Relaxed surfaces of NaCo3Ru4O12 (Im-3)

Miller indices refer to the conventional cell with roughly a = 7.4 Å. A slab's termination, or an adsorbate's site, needn't be the most stable one. Unless it was free, the lattice is the bulk crystal's, which may come from another functional.

A (100) slab (9 Co, 3 Na, 36 O and 12 Ru atoms, net moment 2.1 μB), relaxed in r2SCAN with the first 20 atoms held:
60
Lattice="7.3892 0 0 0 7.3892 0 0 0 24.606" pbc="T T F"
O 1.354 3.695 11.105
O 6.035 3.695 11.105
O 0 1.298 11.161
O 0 6.091 11.161
Ru 1.847 1.847 11.654
Ru 5.542 1.847 11.654
Ru 1.847 5.542 11.654
Ru 5.542 5.542 11.654
O 3.695 2.397 12.147
O 3.695 4.992 12.147
O 2.341 0 12.204
O 5.049 0 12.204
Na 0 0 13.501
Co 3.695 0 13.501
O 1.298 2.341 13.501
O 6.091 2.341 13.501
Co 0 3.695 13.501
Co 3.695 3.695 13.501
O 1.298 5.049 13.501
O 6.091 5.049 13.501
O 5.198 0 7.435
O 2.07 7.381 7.398
O 3.694 2.248 7.539
O 3.687 5.104 7.583
Ru 1.924 1.769 7.983
Ru 5.461 1.806 8.034
Ru 1.896 5.612 8.011
Ru 5.46 5.611 8.033
O 1.414 3.696 8.395
O 5.972 3.709 8.413
O 7.372 1.394 8.512
O 7.366 6.045 8.514
Co 0.007 3.691 9.7
Co 3.681 0.005 9.829
Co 7.385 0.012 9.787
O 2.404 1.33 9.825
O 4.989 1.321 9.829
Na 3.667 3.701 9.773
O 2.4 6.051 9.825
O 4.971 6.059 9.832
O 2.265 7.383 14.717
O 3.685 2.329 14.764
O 3.701 5.046 14.793
O 5.074 7.388 14.782
Ru 1.896 1.845 15.344
Ru 5.422 1.806 15.409
Ru 1.887 5.541 15.351
Ru 5.476 5.595 15.433
O 7.338 1.358 16.035
O 7.365 5.987 15.991
O 5.719 3.728 16.122
O 1.753 3.723 16.16
Co 0.04 3.277 16.436
Co 0.9 7.354 16.852
O 4.806 1.426 17.146
O 4.841 6.022 17.144
Co 3.683 0.017 17.24
O 2.251 6.142 17.247
O 2.217 1.231 17.259
Na 3.744 3.742 17.402

A (310) slab (15 Co, 5 Na, 60 O and 20 Ru atoms, net moment 1.4 μB), relaxed in r2SCAN with the first 39 atoms held:
100
Lattice="7.3892 0 0 -3.6946 11.6833 0 0 0 27.1806" pbc="T T F"
O 2.397 1.596 11.476
O 4.992 1.596 11.476
Ru 1.847 3.505 11.592
Ru 5.542 3.505 11.592
Co 0 9.347 11.592
Na 3.695 9.347 11.592
O -1.298 5.413 11.708
O 1.298 5.413 11.708
O 0 2.863 11.958
O -1.354 10.578 12.003
O 1.354 10.578 12.003
O 3.695 6.716 12.083
Co 0 1.168 12.761
Co 3.695 1.168 12.761
Ru -1.847 7.01 12.761
Ru 1.847 7.01 12.761
O 0 7.304 13.438
O 2.341 3.442 13.519
O 5.049 3.442 13.519
O 3.695 11.157 13.564
O -2.397 8.606 13.813
O 2.397 8.606 13.813
Na 0 4.673 13.929
Co 3.695 4.673 13.929
Ru -1.847 10.515 13.929
Ru 1.847 10.515 13.929
O 2.397 0.74 14.045
O 4.992 0.74 14.045
O 2.341 5.905 14.339
O 5.049 5.905 14.339
O 0 9.873 14.294
O 0 2.042 14.42
Ru 1.847 2.337 15.097
Ru 5.542 2.337 15.097
Co 0 8.178 15.097
Co 3.695 8.178 15.097
O 3.695 2.631 15.775
O -2.341 10.452 15.855
O 2.341 10.452 15.855
O 0 4.567 7.51
Ru 1.734 4.749 8.22
Ru 5.655 4.749 8.22
O 3.695 4.96 8.589
O 1.265 0.902 8.732
O 6.124 0.902 8.732
O 0 8.615 8.79
Co 3.695 11.184 8.765
Co 0 2.246 9.191
O -1.323 6.277 9.291
O 1.323 6.277 9.291
Ru -1.794 8.189 9.27
Ru 1.794 8.189 9.27
O -2.318 10.081 9.257
O 2.318 10.081 9.257
Na 3.695 2.253 9.371
O 3.695 7.596 9.487
O 1.415 3.41 9.595
O 5.974 3.41 9.595
O 0 11.541 9.779
Co 3.695 5.877 10.326
Ru -1.789 11.668 10.407
Ru 1.789 11.668 10.407
Co 0 5.854 10.494
O 0 0.253 11.116
O 3.695 4.135 11.136
O -1.368 8.149 11.179
O 1.368 8.149 11.179
O 0 6.454 15.838
O 1.302 3.935 16.099
O 6.087 3.935 16.099
Na 0 11.625 16.214
Ru 1.84 5.813 16.276
Ru 5.55 5.813 16.276
O -2.33 7.731 16.333
O 2.33 7.731 16.333
Co 3.695 11.632 16.264
O 1.345 1.185 16.63
O 6.044 1.185 16.63
O 0 9.183 16.759
O 3.695 5.276 16.871
Ru -1.825 9.249 17.49
Ru 1.825 9.249 17.49
Co 3.695 3.471 17.563
Co 0 4.007 17.839
O -1.252 5.662 18.085
O 1.252 5.662 18.085
O 3.695 1.474 18.171
O 3.695 9.269 18.217
Ru 1.821 1.281 18.483
Ru 5.568 1.281 18.483
Co 0 7.002 18.531
O 1.755 3.12 18.583
O 5.634 3.12 18.583
O -1.802 10.952 18.647
O 1.802 10.952 18.647
Na 3.695 6.945 18.706
Co 3.695 10.948 18.792
O -1.377 8.129 18.889
O 1.377 8.129 18.889
O 0 1.038 19.214

A (110) slab (6 Co, 2 Na, 24 O and 8 Ru atoms), relaxed in r2SCAN with the first 16 atoms held:
40
Lattice="6.3992 0 0 -2.1331 6.0332 0 0 0 24.5325" pbc="T T F"
Ru 1.067 1.508 10.94
Co 4.266 1.508 10.94
O 1.531 3.442 10.9
Co 0 4.525 10.94
Ru 3.2 4.525 10.94
O -1.531 5.608 10.98
O -0.602 2.015 11.898
O 2.166 5.929 11.898
O 2.101 1.381 12.635
O 3.664 3.592 12.635
O -0.032 4.548 12.815
Na 0 0 13.553
Ru 3.2 0 13.553
Ru -1.067 3.017 13.553
Co 2.133 3.017 13.553
O 4.299 1.485 14.29
O 1.596 0.559 7.442
O 4.271 4.343 7.442
O 4.143 1.596 7.668
Na 2.127 3.021 8.268
Co -2.09 6.003 8.26
Ru 3.126 0.119 8.375
Ru 5.196 3.046 8.375
O 0.065 4.479 9.041
O 0.037 1.643 9.202
O 2.729 5.451 9.202
O 2.735 0.981 10.043
O 4.253 3.128 10.043
O 0.612 2.431 14.442
O 2.178 4.646 14.442
O 2.054 0.144 15.236
O 4.815 4.049 15.236
Ru 0.986 1.617 16.149
Ru 3.07 4.565 16.149
Co 4.236 1.529 16.161
Co -0.019 4.538 16.208
O 5.778 0.439 16.327
O 2.71 2.608 16.366
O -0.03 2.896 17.038
O 1.526 5.097 17.038

A (301) slab (15 Co, 5 Na, 60 O and 20 Ru atoms, net moment 4 μB), relaxed in r2SCAN with the first 37 atoms held:
100
Lattice="7.3892 0 0 3.6946 11.6833 0 0 0 26.271" pbc="T T F"
O 1.354 0.41 11.146
O 6.035 0.41 11.146
Ru 1.847 2.337 11.209
Ru 5.542 2.337 11.209
Co 3.695 8.178 11.209
Co 7.389 8.178 11.209
O 2.341 4.263 11.272
O 5.049 4.263 11.272
O 6.091 9.463 11.637
O 8.687 9.463 11.637
O 7.389 2.702 11.851
O 3.695 6.519 12.083
Co 0 0 12.378
Na 3.695 0 12.378
Ru 1.847 5.842 12.378
Ru 5.542 5.842 12.378
O 7.389 5.164 12.672
O 3.695 8.981 12.904
O 2.397 2.221 13.118
O 4.992 2.221 13.118
Co 3.695 3.505 13.546
Co 7.389 3.505 13.546
O 6.035 7.42 13.483
O 8.743 7.42 13.483
Ru 5.542 9.347 13.546
Ru 9.236 9.347 13.546
O 5.049 11.273 13.609
O 9.73 11.273 13.609
O 2.397 4.789 13.974
O 4.992 4.789 13.974
O 7.389 9.712 14.188
O 7.389 1.846 14.42
Ru 1.847 1.168 14.714
Ru 5.542 1.168 14.714
Na 3.695 7.01 14.714
Co 7.389 7.01 14.714
O 3.695 0.491 15.008
O 7.538 3.71 7.255
O 3.851 2.737 7.734
Ru 5.754 3.547 7.738
Ru 1.956 3.343 7.84
Na 3.608 9.717 7.771
O 7.398 6.597 8.335
O 9.583 11.666 8.448
O 4.844 11.493 8.454
O 5.639 8.886 8.635
O 2.407 5.012 8.668
O 5.049 5.048 8.711
O 9.077 8.873 8.688
Co 7.363 9.404 8.673
Co 7.35 1.086 8.841
Co 4.207 1.154 8.801
Ru 5.586 6.9 8.931
Ru 9.199 6.863 8.936
O 1.24 2.375 9.317
O 6.042 2.385 9.262
O 3.693 7.246 9.544
O 7.314 11.123 9.54
Co 3.706 4.642 10.008
Ru 5.433 10.542 10.012
Ru 9.257 10.514 10.041
Na 7.403 4.624 10.153
O 3.666 9.855 10.4
O 3.709 1.962 10.558
O 6.086 6.919 10.797
O 8.689 6.919 10.794
O 7.382 4.336 15.22
O 5.014 9.227 15.447
O 9.805 9.147 15.452
Co 3.674 10.444 15.813
O 2.346 2.719 15.875
O 5.053 2.707 15.885
Ru 5.546 4.612 15.881
O 5.99 6.59 15.905
O 8.765 6.576 15.945
Co 7.396 10.5 15.865
Ru 1.796 4.642 15.97
O 1.271 0.046 16.211
O 9.736 11.677 16.211
O 7.391 8.788 16.63
O 3.661 4.872 16.667
Ru 5.548 8.251 17.102
Co 3.685 2.245 17.175
Ru 9.187 8.15 17.17
O 3.681 7.519 17.447
O 7.369 11.291 17.499
O 8.536 4.547 17.718
Co 4.582 5.96 17.837
O 5.927 4.645 17.863
O 5.196 9.787 18.113
Ru 9.31 11.605 18.08
Ru 5.441 11.65 18.067
Co 7.385 5.886 18.196
O 9.534 9.752 18.155
O 2.328 1.7 18.305
O 5.024 1.667 18.306
Na 7.267 2.676 18.27
O 5.914 7.018 18.608
O 8.571 7.152 18.592
O 7.368 0.325 18.709
